Relaxed structures: AuCuTeSe3

In AuCuTeSe3, one Te atom in 4 was replaced by Nb or Sb. All runs used one cell of 24 atoms, in which the atoms and the lattice relaxed.

Nb substituting for Te in AuCuTeSe3 (P21/m), 1 in 4, relaxed in r2SCAN:
24
Lattice="4.2851 7.8677 -0.0663 4.2851 -7.8677 -0.0663 -3.207 0 -8.5767" pbc="T T T"
Au 1.335 -3.951 -8.536
Au -2.95 0.017 -8.47
Te 3.817 1.967 -8.037
Nb -0.652 1.967 -7.373
Se 0.734 0.134 -6.559
Se 0.734 3.8 -6.559
Se 5.792 -0.018 -6.079
Se 1.507 -3.916 -6.012
Cu 2.157 1.967 -5.977
Se 2.779 -2.082 -5.269
Se 2.779 6.016 -5.269
Cu 2.37 -5.901 -5.095
Se 2.653 1.967 -3.633
Cu 2.782 -2.092 -2.949
Se 4.082 0.135 -2.898
Se 4.082 3.799 -2.898
Cu 2.782 6.026 -2.949
Se 2.853 -5.901 -2.84
Se 4.319 -3.961 -2.468
Se 0.034 0.027 -2.402
Te 6.044 -1.793 -0.68
Te 1.759 -2.141 -0.614
Au 4.141 0.289 -0.438
Au 4.141 3.645 -0.438

Nb substituting for Te in AuCuTeSe3 (P21/m), 1 in 4, relaxed in PBEsol:
24
Lattice="3.9784 7.6546 -0.0262 3.9784 -7.6546 -0.0262 -3.0598 0 -8.7275" pbc="T T T"
Au 1.187 -3.807 -8.684
Au -2.791 -0.02 -8.658
Te 3.376 1.914 -8.105
Nb -0.881 1.914 -7.322
Se 0.613 0.029 -6.753
Se 0.613 3.798 -6.753
Se 5.27 0.005 -6.15
Se 1.291 -3.832 -6.124
Cu 1.793 1.914 -5.949
Se 2.681 -2.083 -5.244
Se 2.681 5.91 -5.244
Cu 1.995 -5.741 -4.953
Se 2.37 1.914 -3.67
Cu 2.407 -1.971 -2.951
Se 3.902 0.08 -2.962
Se 3.902 3.747 -2.962
Cu 2.407 5.798 -2.951
Se 2.629 -5.741 -2.775
Se 4.135 -3.772 -2.507
Se 0.156 -0.055 -2.481
Te 1.727 -2.196 -0.555
Te 5.705 -1.632 -0.581
Au 3.808 0.468 -0.499
Au 3.808 3.359 -0.499

Sb substituting for Te in AuCuTeSe3 (P21/m), 1 in 4, relaxed in r2SCAN:
24
Lattice="4.5834 7.651 0.0942 4.6422 -7.6835 -0.0613 -3.6355 -0.0715 -8.2639" pbc="T T T"
Au 1.025 -3.889 -8.254
Au 1.026 -7.68 -8.223
Au 0.975 -0.107 -8.239
Sb -0.869 1.781 -7.822
Te 3.773 1.88 -7.581
Se 0.544 3.227 -5.865
Se 1.214 -3.896 -5.761
Se 1.124 -0.202 -5.731
Se 6.049 0.026 -5.643
Cu 3.01 -5.654 -5.401
Cu 2.458 1.765 -5.364
Se 2.624 -1.995 -5.192
Se 2.427 5.685 -5.026
Se 2.95 1.918 -3.052
Se 3.003 -5.727 -2.992
Cu 2.97 -1.911 -2.818
Cu 2.935 5.83 -2.788
Se 4.459 -3.839 -2.483
Se 4.428 0.055 -2.486
Se 4.409 3.811 -2.537
Se -0.179 0.07 -2.406
Te 1.773 -1.882 -0.511
Te 6.487 -1.923 -0.524
Au 4.517 3.796 -0.058

Sb substituting for Te in AuCuTeSe3 (P21/m), 1 in 4, relaxed in PBEsol:
24
Lattice="4.283 7.569 0.0815 4.3089 -7.5845 0.0152 -3.443 -0.0299 -8.2345" pbc="T T T"
Au 0.878 -7.574 -8.162
Au 0.899 -3.813 -8.181
Au 0.835 -0.042 -8.169
Sb -1.058 1.838 -7.768
Te 3.3 1.893 -7.563
Se 0.948 -3.829 -5.677
Se 0.862 -0.065 -5.661
Se 0.473 3.399 -5.727
Se 5.452 0.025 -5.57
Cu 2.696 -5.608 -5.26
Se 2.397 -1.91 -5.179
Cu 2.276 1.846 -5.239
Se 2.319 5.587 -5.124
Se 2.717 1.909 -2.952
Se 2.726 -5.646 -2.894
Cu 2.737 -1.881 -2.858
Cu 2.705 5.714 -2.856
Se 4.257 -3.76 -2.452
Se -0.095 0.036 -2.461
Se 4.235 0.034 -2.455
Se 4.225 3.803 -2.474
Te 1.836 -1.872 -0.471
Te 6.185 -1.885 -0.444
Au 4.235 3.767 0.027
